Relaxed structures: Fm-3m HfN(100) on Imm2 Cu2SnTe3(010)

8 cells of HfN(100) on 3 of Cu2SnTe3(010), with [001] along [100]; the film is strained by +0.3% and −3.6% in the plane and +0.8% along its normal. The learned potential PET-MAD placed the film on the substrate, for up to three pairs of terminations. DFT then relaxed up to 6 Å on each side of the interface, with the rest of the substrate held and the rest of the film rigid, and the same atoms of each slab alone.

The interface (12 Cu, 48 Hf, 48 N, 6 Sn and 18 Te atoms), relaxed in r2SCAN+rVV10:
132
Lattice="4.3494 0 0 0 18.1158 0 0 0 40.32" pbc="T T F"
Te 2.164 4.525 7.382
Te 2.164 10.563 7.382
Te 2.164 16.602 7.382
Cu 4.34 5.583 8.09
Cu 4.34 11.622 8.09
Cu 4.34 17.66 8.09
Te 4.342 1.366 9.83
Sn 2.167 3.203 9.785
Te 4.342 7.404 9.83
Sn 2.167 9.242 9.785
Te 4.342 13.443 9.83
Sn 2.167 15.28 9.785
Cu 0 0.004 12.017
Cu 0 6.043 12.017
Cu 0 12.082 12.017
Te 2.175 4.703 12.137
Te 2.175 10.741 12.137
Te 2.175 16.78 12.137
Te 4.096 1.761 13.844
Cu 2.235 14.945 13.93
Cu 2.419 8.951 14.001
Cu 1.922 3.044 14.081
Te 0.219 7.574 14.067
Te 0.075 13.636 14.065
Te 1.792 16.459 16.009
Sn 3.977 0.171 16.095
Te 2.956 10.397 16.151
Te 1.719 4.254 16.358
Sn 3.94 6.264 16.584
Sn 0.704 12.331 16.587
Cu 1.7 2.729 18.384
Cu 3.424 9.217 18.372
Cu 1.403 15.698 18.437
Te 3.878 1.446 18.724
Te 1.268 7.965 18.722
Te 3.564 14.435 18.675
Hf 3.66 9.067 21.239
Hf 1.507 15.838 21.237
Hf 3.68 0.026 21.384
Hf 1.488 2.298 21.379
N 1.475 4.576 21.417
Hf 1.47 6.833 21.416
N 3.669 11.34 21.417
Hf 3.671 13.608 21.423
N 1.509 0.021 21.451
Hf 3.651 4.564 21.493
N 3.638 6.824 21.484
Hf 1.493 11.349 21.498
N 1.494 13.604 21.499
N 3.66 2.328 21.568
N 1.486 9.126 21.598
N 3.681 15.912 21.554
N 3.673 0.041 23.609
N 1.489 2.294 23.592
N 3.655 4.574 23.607
N 1.478 6.831 23.638
N 3.659 9.093 23.595
N 1.491 11.373 23.616
N 3.669 13.617 23.648
N 1.498 15.885 23.581
Hf 1.498 0.008 23.732
Hf 3.672 15.9 23.741
Hf 3.663 2.292 23.77
Hf 1.482 4.564 23.766
Hf 3.653 6.855 23.76
Hf 1.486 9.099 23.764
Hf 3.666 11.33 23.762
Hf 1.493 13.648 23.767
Hf 3.667 0.035 25.942
Hf 1.489 2.313 25.946
Hf 3.662 4.557 25.934
Hf 1.485 6.826 25.944
Hf 1.49 11.358 25.936
Hf 3.667 13.629 25.947
Hf 3.662 9.109 25.965
Hf 1.493 15.891 25.962
N 1.491 0.047 26.054
N 3.664 2.288 26.068
N 1.487 4.576 26.072
N 3.662 6.841 26.064
N 1.487 9.079 26.073
N 3.664 11.371 26.067
N 1.492 13.626 26.063
N 3.668 15.887 26.059
Hf 1.49 0.039 28.28
N 3.664 0.039 28.28
N 1.49 2.304 28.28
Hf 3.664 2.304 28.28
Hf 1.49 4.568 28.28
N 3.664 4.568 28.28
N 1.49 6.832 28.28
Hf 3.664 6.832 28.28
Hf 1.49 9.097 28.28
N 3.664 9.097 28.28
N 1.49 11.361 28.28
Hf 3.664 11.361 28.28
Hf 1.49 13.626 28.28
N 3.664 13.626 28.28
N 1.49 15.89 28.28
Hf 3.664 15.89 28.28
Hf 3.664 0.038 30.544
Hf 1.489 2.303 30.544
Hf 3.664 4.567 30.544
Hf 1.489 6.832 30.544
Hf 3.664 9.096 30.544
Hf 1.489 11.361 30.544
Hf 3.664 13.625 30.544
Hf 1.489 15.89 30.544
N 1.49 0.038 30.556
N 3.665 2.303 30.556
N 1.49 4.567 30.556
N 3.665 6.832 30.556
N 1.49 9.096 30.556
N 3.665 11.361 30.556
N 1.49 13.625 30.556
N 3.665 15.889 30.556
Hf 1.492 0.039 32.714
Hf 3.667 2.303 32.714
Hf 1.492 4.568 32.714
Hf 3.667 6.832 32.714
Hf 1.492 9.097 32.714
Hf 3.667 11.361 32.714
Hf 1.492 13.626 32.714
Hf 3.667 15.89 32.714
N 3.667 0.039 32.937
N 1.492 2.303 32.937
N 3.667 4.568 32.937
N 1.492 6.832 32.937
N 3.667 9.097 32.937
N 1.492 11.361 32.937
N 3.667 13.626 32.937
N 1.492 15.89 32.937

The strained slab of Fm-3m HfN(100) alone (48 Hf and 48 N atoms), relaxed in r2SCAN+rVV10:
96
Lattice="4.3494 0 0 0 18.1158 0 0 0 25.6" pbc="T T F"
N 1.487 0.035 7.044
N 3.662 2.3 7.044
N 1.487 4.564 7.044
N 3.662 6.829 7.044
N 1.487 9.093 7.044
N 3.662 11.358 7.044
N 1.487 13.622 7.044
N 3.662 15.886 7.044
Hf 3.662 0.035 7.222
Hf 1.487 2.3 7.222
Hf 3.662 4.564 7.222
Hf 1.487 6.829 7.222
Hf 3.662 9.093 7.222
Hf 1.487 11.358 7.222
Hf 3.662 13.622 7.222
Hf 1.487 15.886 7.222
N 3.662 0.036 9.35
N 1.488 2.3 9.35
N 3.662 4.565 9.35
N 1.488 6.829 9.35
N 3.662 9.094 9.35
N 1.488 11.358 9.35
N 3.662 13.623 9.35
N 1.488 15.886 9.35
Hf 1.488 0.035 9.427
Hf 3.662 2.3 9.428
Hf 1.488 4.564 9.427
Hf 3.662 6.829 9.428
Hf 1.488 9.093 9.427
Hf 3.662 11.358 9.427
Hf 1.488 13.622 9.427
Hf 3.662 15.887 9.428
Hf 3.663 0.036 11.613
Hf 1.488 2.301 11.613
Hf 3.663 4.565 11.613
Hf 1.488 6.829 11.613
Hf 3.663 9.094 11.613
Hf 1.488 11.358 11.613
Hf 3.663 13.623 11.613
Hf 1.488 15.887 11.613
N 1.488 0.036 11.71
N 3.663 2.3 11.71
N 1.488 4.565 11.71
N 3.663 6.829 11.71
N 1.488 9.094 11.71
N 3.663 11.358 11.71
N 1.488 13.623 11.71
N 3.663 15.887 11.71
Hf 1.488 0.036 13.93
N 3.663 0.036 13.93
N 1.488 2.3 13.93
Hf 3.663 2.3 13.93
Hf 1.488 4.565 13.93
N 3.663 4.565 13.93
N 1.488 6.829 13.93
Hf 3.663 6.829 13.93
Hf 1.488 9.094 13.93
N 3.663 9.094 13.93
N 1.488 11.358 13.93
Hf 3.663 11.358 13.93
Hf 1.488 13.623 13.93
N 3.663 13.623 13.93
N 1.488 15.887 13.93
Hf 3.663 15.887 13.93
N 1.489 0.035 16.207
Hf 3.662 0.035 16.195
Hf 1.488 2.3 16.195
N 3.663 2.3 16.207
N 1.489 4.564 16.207
Hf 3.662 4.564 16.195
Hf 1.488 6.829 16.195
N 3.663 6.829 16.207
N 1.489 9.093 16.207
Hf 3.662 9.093 16.195
Hf 1.488 11.358 16.195
N 3.663 11.357 16.207
N 1.489 13.622 16.207
Hf 3.662 13.622 16.195
Hf 1.488 15.887 16.195
N 3.663 15.886 16.207
Hf 1.491 0.036 18.365
Hf 3.665 2.3 18.365
Hf 1.491 4.565 18.365
Hf 3.665 6.829 18.365
Hf 1.491 9.094 18.365
Hf 3.665 11.358 18.365
Hf 1.491 13.623 18.365
Hf 3.665 15.887 18.365
N 3.665 0.036 18.588
N 1.49 2.3 18.588
N 3.665 4.565 18.588
N 1.49 6.829 18.588
N 3.665 9.094 18.588
N 1.49 11.358 18.588
N 3.665 13.623 18.588
N 1.49 15.887 18.588
